Relaxed structures from a DFT study of an O vacancy in a stack of monoclinic HfO2(010) between Mo(110) electrodes with 5.6 more O per nm²

They can include metastable forms and reference structures, such as a clean host or a free molecule. Learned potentials proposed many of the starting structures, and made any amorphous part.

A periodic cell (Hf56Mo75O123, net moment 1 μB), relaxed in HSE06:
254
Lattice="10.59 0 0 -1.6816 10.0883 0 -0.1836 -0.7258 30.254" pbc="T T T"
Mo 2.346 4.386 0.002
Mo 7.848 5.653 0.035
Mo 7.574 0.495 0.121
Mo 4.954 2.491 0.078
Mo 7.623 3.09 0.108
Mo -0.203 3.841 0.148
Mo -0.072 6.478 0.095
Mo 8.087 8.342 0.101
Mo 0.155 9.133 0.144
Mo 6.162 1.387 2.147
Mo 3.741 3.44 2.142
Mo 3.987 6.121 2.131
Mo 4.21 8.792 2.118
Mo 0.763 0.052 2.174
Mo 3.463 0.719 2.174
Mo 8.946 2.093 2.247
Mo 1.004 2.714 2.19
Mo 9.124 4.779 2.245
Mo 1.285 5.454 2.23
Mo 6.648 6.779 2.231
Mo -1.189 7.416 2.229
Mo 1.511 8.1 2.215
Mo 6.976 9.495 2.155
Mo 6.443 4.101 2.251
Mo 7.4 0.411 4.387
Mo 10.093 1.072 4.392
Mo 2.241 1.756 4.385
Mo 4.936 2.419 4.367
Mo 7.652 3.105 4.378
Mo -0.21 3.764 4.43
Mo 2.504 4.466 4.382
Mo 5.181 5.103 4.401
Mo 7.919 5.778 4.428
Mo 0.038 6.446 4.431
Mo 2.767 7.148 4.397
Mo 5.468 7.795 4.386
Mo 8.188 8.475 4.431
Mo 0.292 9.132 4.417
Mo 3.016 9.812 4.357
Mo 6.198 1.386 6.5
Mo 1.059 2.763 6.53
Mo 0.763 0.038 6.648
Mo 3.499 0.748 6.58
Mo 8.907 2.066 6.6
Mo 3.727 3.438 6.631
Mo 6.399 4.091 6.551
Mo 9.169 4.777 6.616
Mo 1.275 5.457 6.646
Mo 6.665 6.78 6.606
Mo 1.516 8.139 6.612
Mo 4.235 8.822 6.604
Mo 6.951 9.449 6.612
Mo 3.966 6.128 6.653
Mo -1.205 7.426 6.67
Mo 10.171 1.299 8.648
Mo 3.053 9.848 8.609
Mo 5.03 2.377 8.697
Mo 7.579 2.945 8.669
Mo 7.858 5.625 8.707
Mo 0.25 9.195 8.698
Mo 7.395 0.396 8.81
Mo 2.243 1.744 8.757
Mo -0.205 3.899 8.826
Mo 2.43 4.295 8.792
Mo 5.274 5.094 8.81
Mo 5.462 7.786 8.819
Mo 0.077 6.551 8.914
Mo 2.692 7.239 8.864
Mo 7.984 8.432 8.883
O 9.305 0.077 9.947
O 3.556 5.454 10.025
O 9.423 5.417 10.161
O -0.926 8.125 10.185
O -0.255 2.526 10.515
O 2.388 2.895 10.532
O 4.068 7.897 10.519
O 2.138 0.242 10.602
O 6.529 5.271 10.58
O 1.365 7.105 10.632
O 6.803 7.861 10.565
O 4.996 2.784 10.674
O 7.748 2.941 10.672
O 7.015 0.362 10.919
Hf 8.789 1.408 11.49
Hf 3.645 1.466 11.454
Hf 8.055 6.425 11.477
Hf 2.928 6.444 11.699
Hf 0.966 3.427 11.928
Hf 6.333 3.635 11.946
Hf 0.302 8.664 11.851
Hf 5.47 8.735 11.942
O 2.056 9.709 12.482
O 2.617 4.685 12.617
O 7.969 4.805 12.714
O 7.188 9.782 12.676
O -1.179 7.351 12.864
O -0.412 2.243 13.027
O 2.25 2.203 13.049
O 4.887 2.29 13.105
O 7.545 2.302 13.14
O 6.754 7.302 13.11
O 4.115 7.371 13.087
O 1.487 7.35 13.161
O 0.072 4.74 13.314
O 5.294 4.812 13.355
O -0.664 9.741 13.373
O 6.282 -0.317 13.547
Hf 8.159 8.697 14.043
Hf 3.679 3.696 14.086
Hf 8.969 3.695 14.078
Hf 2.863 8.766 14.137
Hf 0.966 1.334 14.526
Hf 0.148 6.433 14.509
Hf 6.264 1.43 14.563
Hf 5.463 6.468 14.566
O 9.855 0.324 15.222
O 4.509 0.387 15.235
O 9.027 5.403 15.217
O 3.704 5.395 15.265
O -0.228 2.77 15.641
O 2.398 2.804 15.593
O 7.719 2.82 15.623
O -1.042 7.823 15.634
O 1.593 7.841 15.648
O 6.894 7.854 15.61
O 5.048 2.825 15.715
O 4.237 7.84 15.704
O 6.395 5.398 16.037
O 1.899 0.369 16.062
O 7.198 0.399 16.093
O 1.033 5.396 16.053
Hf 3.644 1.419 16.74
Hf 8.936 1.429 16.688
Hf 2.794 6.468 16.728
Hf 8.116 6.464 16.697
Hf 1.099 3.618 17.048
Hf 6.364 3.676 17.147
Hf 0.222 8.712 17.131
Hf 5.526 8.731 17.142
O 3.64 -0.325 17.824
O 8.943 -0.284 17.825
O 8.136 4.736 17.833
O 2.672 4.751 17.899
O 4.924 2.295 18.22
O -0.344 2.47 18.184
O -1.197 7.348 18.188
O 4.077 7.336 18.21
O 2.279 2.287 18.26
O 7.578 2.294 18.284
O 1.425 7.33 18.296
O 6.742 7.354 18.265
O 0.993 -0.303 18.645
O 5.418 4.747 18.615
O 6.291 -0.328 18.664
Hf 3.709 3.697 19.327
Hf 2.876 8.729 19.319
Hf 8.16 8.747 19.299
Hf 8.951 3.665 19.353
Hf 5.456 6.475 19.744
Hf 1.01 1.418 19.761
Hf 6.29 1.406 19.757
Hf 0.166 6.551 19.799
O 4.563 0.365 20.434
O 9.857 0.398 20.401
O 3.754 5.413 20.445
O 9.079 5.428 20.371
O 2.437 2.797 20.791
O 7.72 2.804 20.787
O 1.59 7.869 20.808
O 6.894 7.862 20.782
O -0.218 2.825 20.853
O 5.078 2.806 20.871
O 4.241 7.845 20.891
O -1.046 7.864 20.878
O 1.106 5.393 21.162
O 6.413 5.408 21.193
O 1.915 0.378 21.256
O 7.219 0.372 21.251
Hf 3.651 1.422 21.927
Hf 8.946 1.426 21.931
Hf 2.813 6.476 21.933
Hf 8.1 6.481 21.907
Hf 1.071 3.671 22.348
Hf 6.356 3.695 22.34
Hf 0.239 8.743 22.389
Hf 5.514 8.73 22.367
O 8.943 -0.3 23.033
O 2.786 4.739 23.012
O 8.1 4.743 22.975
O 3.637 -0.296 23.067
O -0.351 2.295 23.384
O 4.927 2.299 23.384
O 7.577 2.307 23.422
O 1.44 7.337 23.439
O 6.737 7.334 23.433
O -1.203 7.37 23.391
O 4.078 7.359 23.432
O 2.284 2.299 23.475
O 6.266 -0.298 23.831
O 5.436 4.745 23.811
O 0.154 4.75 23.794
O 1.031 -0.295 23.878
Hf 3.705 3.682 24.503
Hf 9.012 3.705 24.483
Hf 8.199 8.758 24.51
Hf 2.888 8.766 24.571
Hf 6.278 1.449 24.94
Hf 0.177 6.441 24.944
Hf 1.047 1.405 25.037
Hf 5.467 6.451 24.958
O 3.752 5.367 25.643
O 9.03 5.431 25.594
O 9.967 0.328 25.709
O 4.628 0.364 25.756
O 7.69 2.867 25.898
O 1.609 7.796 25.94
O 6.936 7.871 25.926
O -0.259 2.816 26.021
O 5.082 2.827 26.026
O 2.402 2.861 25.989
O -1.006 7.856 26.108
O 4.265 7.774 26.188
O 7.307 0.335 26.278
O 6.42 5.471 26.416
O 2.101 0.358 26.499
O 1.048 5.401 26.453
Hf 8.874 1.517 27.07
Hf 3.677 1.682 27.187
Hf 2.797 6.351 27.157
Hf 8.162 6.512 27.16
Hf 5.682 8.761 27.415
Hf 0.321 8.646 27.491
Hf 6.414 3.752 27.557
Hf 0.838 3.639 27.661
O 7.397 2.205 28.337
O 8.061 4.848 28.257
O 8.687 -0.09 28.41
O -0.467 2.2 28.542
O 2.154 2.359 28.529
O 4.719 3.053 28.526
O 6.801 7.389 28.501
O 2.018 7.789 28.458
O 2.152 4.941 28.566
O -0.869 7.214 28.662
O 3.903 0.485 28.886
O 4.219 6.053 28.871
O 1.1 -0.267 28.956
O 4.5 8.79 29.072
Mo 9.915 0.398 30.082
Mo 2.128 1.018 30.215
Mo 5.011 4.472 30.192
Mo 2.47 6.357 30.181
Mo 5.393 7.07 30.202
Mo 2.65 8.993 30.209
